Relaxed structures: amorphous Mg0.8Si0.2O0.73N0.31 on GaN

The learned potential PET-MAD made the insulator by melting and quenching. DFT then relaxed each cell, the stacks only partly.

A periodic stack with two interfaces, and hydrogen caps where the channel is cut (Ga120H18Mg55N144O56Si14), relaxed in r2SCAN:
407
Lattice="9.5674 5.5237 0 -9.5674 5.5237 0 0 0 47.4759" pbc="T T T"
Ga 1.588 2.747 0.049
Ga 4.824 8.24 0.036
Ga 3.2 5.497 0.112
Ga 6.405 5.525 0.089
Ga -4.738 8.28 0.094
Ga 1.602 8.302 0.332
N -3.139 1.852 0.646
N -7.964 4.631 0.618
N -4.747 4.573 0.58
N -1.578 4.639 0.59
N 1.591 4.605 0.62
N 0.009 7.349 0.606
N -6.366 7.359 0.619
N 0.009 1.88 0.706
N 4.801 4.603 0.698
N -3.169 7.356 0.706
N 3.2 7.359 0.674
N -1.572 10.132 0.654
Ga -4.773 4.609 2.546
Ga -1.599 4.605 2.539
Ga -3.169 1.85 2.589
Ga -0.007 1.852 2.608
Ga -7.97 4.635 2.601
Ga 1.581 4.599 2.59
Ga 4.792 4.596 2.631
Ga -0.021 7.349 2.603
Ga -6.379 7.361 2.576
Ga -3.186 7.354 2.61
Ga -1.589 10.126 2.594
Ga 3.206 7.362 2.65
N 0 0 3.237
N -4.784 2.762 3.237
N -1.595 2.762 3.237
N 1.595 2.762 3.237
N 4.784 2.762 3.237
N -6.378 5.524 3.237
N -3.189 5.524 3.237
N 0 5.524 3.237
N 3.189 5.524 3.237
N 6.378 5.524 3.237
N -1.595 8.286 3.237
N 1.595 8.286 3.237
Ga 0 0 5.194
Ga -4.784 2.762 5.194
Ga -1.595 2.762 5.194
Ga 1.595 2.762 5.194
Ga 4.784 2.762 5.194
Ga -6.378 5.524 5.194
Ga -3.189 5.524 5.194
Ga 0 5.524 5.194
Ga 3.189 5.524 5.194
Ga 6.378 5.524 5.194
Ga -1.595 8.286 5.194
Ga 1.595 8.286 5.194
N -3.189 1.841 5.835
N 0 1.841 5.835
N 3.189 1.841 5.835
N -7.973 4.603 5.835
N -4.784 4.603 5.835
N -1.595 4.603 5.835
N 1.595 4.603 5.835
N 4.784 4.603 5.835
N 7.973 4.603 5.835
N -3.189 7.365 5.835
N 0 7.365 5.835
N 3.189 7.365 5.835
Ga -3.189 1.841 7.792
Ga 0 1.841 7.792
Ga 3.189 1.841 7.792
Ga -7.973 4.603 7.792
Ga -4.784 4.603 7.792
Ga -1.595 4.603 7.792
Ga 1.595 4.603 7.792
Ga 4.784 4.603 7.792
Ga 7.973 4.603 7.792
Ga -3.189 7.365 7.792
Ga 0 7.365 7.792
Ga 3.189 7.365 7.792
N 0 0 8.432
N -4.784 2.762 8.432
N -1.595 2.762 8.432
N 1.595 2.762 8.432
N 4.784 2.762 8.432
N -6.378 5.524 8.432
N -3.189 5.524 8.432
N 0 5.524 8.432
N 3.189 5.524 8.432
N 6.378 5.524 8.432
N -1.595 8.286 8.432
N 1.595 8.286 8.432
Ga 0 0 10.389
Ga -4.784 2.762 10.389
Ga -1.595 2.762 10.389
Ga 1.595 2.762 10.389
Ga 4.784 2.762 10.389
Ga -6.378 5.524 10.389
Ga -3.189 5.524 10.389
Ga 0 5.524 10.389
Ga 3.189 5.524 10.389
Ga 6.378 5.524 10.389
Ga -1.595 8.286 10.389
Ga 1.595 8.286 10.389
N -3.189 1.841 11.029
N 0 1.841 11.029
N 3.189 1.841 11.029
N -7.973 4.603 11.029
N -4.784 4.603 11.029
N -1.595 4.603 11.029
N 1.595 4.603 11.029
N 4.784 4.603 11.029
N 7.973 4.603 11.029
N -3.189 7.365 11.029
N 0 7.365 11.029
N 3.189 7.365 11.029
H -3.189 1.841 12.049
H 0 1.841 12.049
H 3.189 1.841 12.049
H -7.973 4.603 12.049
H -1.595 4.603 12.049
H 4.784 4.603 12.049
H -3.189 7.365 12.049
H 0 7.365 12.049
H 3.189 7.365 12.049
H -3.189 1.841 16.009
H 0 1.841 16.009
H 3.189 1.841 16.009
H -7.973 4.603 16.009
H -1.595 4.603 16.009
H 4.784 4.603 16.009
H -3.189 7.365 16.009
H 0 7.365 16.009
H 3.189 7.365 16.009
N -3.189 1.841 17.029
N 0 1.841 17.029
N 3.189 1.841 17.029
N -7.973 4.603 17.029
N -4.784 4.603 17.029
N -1.595 4.603 17.029
N 1.595 4.603 17.029
N 4.784 4.603 17.029
N 7.973 4.603 17.029
N -3.189 7.365 17.029
N 0 7.365 17.029
N 3.189 7.365 17.029
Ga 0 0 17.669
Ga -4.784 2.762 17.669
Ga -1.595 2.762 17.669
Ga 1.595 2.762 17.669
Ga 4.784 2.762 17.669
Ga -6.378 5.524 17.669
Ga -3.189 5.524 17.669
Ga 0 5.524 17.669
Ga 3.189 5.524 17.669
Ga 6.378 5.524 17.669
Ga -1.595 8.286 17.669
Ga 1.595 8.286 17.669
N 0 0 19.626
N -4.784 2.762 19.626
N -1.595 2.762 19.626
N 1.595 2.762 19.626
N 4.784 2.762 19.626
N -6.378 5.524 19.626
N -3.189 5.524 19.626
N 0 5.524 19.626
N 3.189 5.524 19.626
N 6.378 5.524 19.626
N -1.595 8.286 19.626
N 1.595 8.286 19.626
Ga -3.189 1.841 20.266
Ga 0 1.841 20.266
Ga 3.189 1.841 20.266
Ga -7.973 4.603 20.266
Ga -4.784 4.603 20.266
Ga -1.595 4.603 20.266
Ga 1.595 4.603 20.266
Ga 4.784 4.603 20.266
Ga 7.973 4.603 20.266
Ga -3.189 7.365 20.266
Ga 0 7.365 20.266
Ga 3.189 7.365 20.266
N -3.189 1.841 22.223
N 0 1.841 22.223
N 3.189 1.841 22.223
N -7.973 4.603 22.223
N -4.784 4.603 22.223
N -1.595 4.603 22.223
N 1.595 4.603 22.223
N 4.784 4.603 22.223
N 7.973 4.603 22.223
N -3.189 7.365 22.223
N 0 7.365 22.223
N 3.189 7.365 22.223
Ga 0 0 22.863
Ga -4.784 2.762 22.863
Ga -1.595 2.762 22.863
Ga 1.595 2.762 22.863
Ga 4.784 2.762 22.863
Ga -6.378 5.524 22.863
Ga -3.189 5.524 22.863
Ga 0 5.524 22.863
Ga 3.189 5.524 22.863
Ga 6.378 5.524 22.863
Ga -1.595 8.286 22.863
Ga 1.595 8.286 22.863
N 0 0 24.82
N -4.784 2.762 24.82
N -1.595 2.762 24.82
N 1.595 2.762 24.82
N 4.784 2.762 24.82
N -6.378 5.524 24.82
N -3.189 5.524 24.82
N 0 5.524 24.82
N 3.189 5.524 24.82
N 6.378 5.524 24.82
N -1.595 8.286 24.82
N 1.595 8.286 24.82
Ga -1.594 4.588 25.403
Ga 1.608 4.599 25.411
Ga -3.186 7.381 25.44
Ga -0.008 7.381 25.447
Ga -3.185 1.847 25.481
Ga -0.018 1.827 25.5
Ga -4.791 4.606 25.452
Ga 4.784 4.602 25.475
Ga 7.962 4.617 25.513
Ga -6.372 7.357 25.477
Ga 3.189 7.361 25.495
Ga 1.581 10.125 25.521
N -1.581 4.589 27.309
N 1.598 4.574 27.326
N -3.183 1.902 27.421
N -4.79 4.644 27.407
N 4.762 4.572 27.395
N -3.186 7.391 27.363
N -0.049 7.378 27.392
N -0.041 1.804 27.473
N 7.901 4.639 27.469
N -6.393 7.326 27.457
N 3.198 7.354 27.455
N 1.553 10.101 27.501
Ga 0.014 5.519 27.811
Ga 1.564 2.738 27.933
Ga -3.152 5.551 27.892
Ga -4.781 2.801 28.031
Ga -1.605 2.813 28.125
Ga -6.404 5.475 28.095
Ga 3.192 5.472 28.098
Ga 6.274 5.585 28.128
Ga 1.556 8.23 28.13
Ga -4.764 8.272 28.062
Ga -1.636 8.318 28.065
Ga -0.07 11.004 28.261
O -2.607 5.733 29.646
O 0.097 5.191 29.726
O 5.685 5.974 29.807
O 1.514 2.82 29.874
O -4.819 3.144 29.9
N 2.929 5.227 29.94
O 1.453 7.848 29.893
O -4.693 8.105 29.886
O -1.553 8.43 29.949
O -6.336 5.432 30.027
N -1.629 3.13 30.058
N 9.333 5.46 30.156
Si 1.546 4.446 30.419
Si -1.489 4.787 30.392
Mg 3.176 1.868 30.742
Mg -3.264 2.062 30.744
Mg 3.142 7.176 30.693
Mg -0.16 1.878 30.844
Si -1.174 9.784 30.937
Si -5.45 4.323 31.005
Mg 4.701 4.448 30.971
Mg -0.084 7.278 30.968
Mg -3.464 7.015 31.099
O 6.948 4.641 31.687
O -1.296 5.698 31.731
Mg 1.489 10.094 31.803
O 1.201 4.364 31.945
N -4.353 5.222 31.971
N 3.199 8.788 31.985
O 3.754 2.913 32.227
N -0.278 8.979 32.194
O 4.151 5.705 32.627
O -0.257 1.896 32.731
O -3.24 2.121 32.711
Mg 6.02 5.775 33.127
Mg -4.537 3.52 33.183
N -7.458 5.972 33.229
Mg -2.092 8.966 33.168
Mg 2.797 4.289 33.271
Mg -2.561 5.699 33.273
Mg -5.383 6.78 33.313
N -3.344 7.505 33.463
Mg 3.172 7.183 33.569
Mg 0.288 4.71 33.674
Si 0.963 1.574 33.813
Mg 0.599 8.13 33.793
Mg -1.739 2.394 33.953
N 1.411 6.345 34.039
O -1.554 4.366 34.239
N 1.461 3.067 34.547
O 6.983 4.779 34.621
O 3.971 8.635 34.701
Mg -6.988 4.59 34.855
O -0.034 1.014 35.1
Mg -3.733 8.643 35.145
O -5.67 6.42 35.541
Mg -0.614 10.257 35.495
N 0.96 9.021 35.579
O -2.548 2.272 35.809
O 4.176 4.029 35.788
Mg 2.863 2.573 35.866
Mg 1.23 6.953 36.019
Mg -1.999 4.158 36.107
Mg 0.261 2.536 36.306
Mg -4.538 2.836 36.27
O -3.737 4.797 36.411
Mg 6.776 5.928 36.375
Si -4.499 6.181 36.698
O -3.492 7.463 36.688
O 4.923 6.378 36.814
Si 3.894 5.154 36.963
O 2.359 5.656 36.961
O -0.551 3.978 37.371
N -1.478 10.017 37.385
O -0.187 7.082 37.579
O 1.857 2.601 37.654
Mg 0.562 9.215 37.664
O -5.766 3.447 37.755
Mg -2.041 8.042 37.804
Mg 1.226 4.543 38.027
N -5.205 6.161 38.285
O 4.106 4.375 38.413
O -7.821 5.185 38.409
Si -6.244 4.8 38.54
Mg 3.552 2.536 38.754
Mg 8.059 5.542 39.01
Mg 1.157 1.415 39.239
Mg -1.209 4.402 39.161
Si -0.2 6.877 39.252
Mg 4.816 8.097 39.313
O 6.386 6.542 39.356
Mg -3.664 5.625 39.645
O 0.583 8.274 39.626
N -1.874 6.744 39.689
N 0.58 5.413 39.845
N -2.915 3.653 39.904
Mg 4.975 5.316 39.927
N -0.657 1.517 40.11
O -5.98 4.244 40.069
Si -2.301 2.082 40.367
O 2.506 2.225 40.483
Mg 2.266 8.337 40.523
N 3.711 6.868 40.639
Mg 2.393 5.407 40.917
O 5.037 3.841 41.149
O -4.334 6.079 41.457
Mg -5.379 7.683 41.489
Mg -0.093 5.626 41.847
Mg -5.849 4.794 41.889
Mg -2.508 6.97 41.882
N -2.654 1.884 42.016
Mg -3.028 3.958 42.049
O 1.754 9.548 42.079
Mg -0.885 0.944 42.179
Mg 1.649 2.827 42.217
Mg 4.893 7.294 42.288
O -0.257 7.537 42.522
O 1.491 4.774 42.626
O -1.727 5.234 42.783
Si 0.427 9 42.833
O -4.768 3.671 42.991
O -0.739 10.15 42.957
Mg 4.98 3.971 43.066
O 3.363 2.737 43.213
O 0.393 1.88 43.413
O -3.324 7.93 43.474
O 4.697 5.861 43.603
O 0.956 8.692 44.395
Mg 1.836 4.696 44.579
Mg -0.306 7.28 44.63
Mg -1.549 4.672 44.656
Mg -4.73 4.325 44.793
Mg 7.958 4.699 44.805
Mg -8.041 4.892 44.867
Mg -6.25 7.375 44.893
Si 0.037 1.951 45.018
Si -3.201 7.45 45.038
Si 4.78 6.243 45.147
N -3.152 5.746 45.44
N -1.246 2.905 45.516
N -6.285 5.443 45.453
O 0.207 5.595 45.472
N -0.064 0.332 45.606
O 1.548 2.737 45.597
O 4.76 7.827 45.647
N -1.801 8.291 45.591
O 3.383 5.514 45.727
O 6.172 5.528 45.696
O -4.604 8.129 45.715
Ga -1.55 2.793 47.347
Ga -6.324 5.509 47.308
Ga -3.163 5.566 47.349
Ga 0.014 5.505 47.359
Ga -1.617 8.294 47.449
Ga -0.018 0.079 47.461
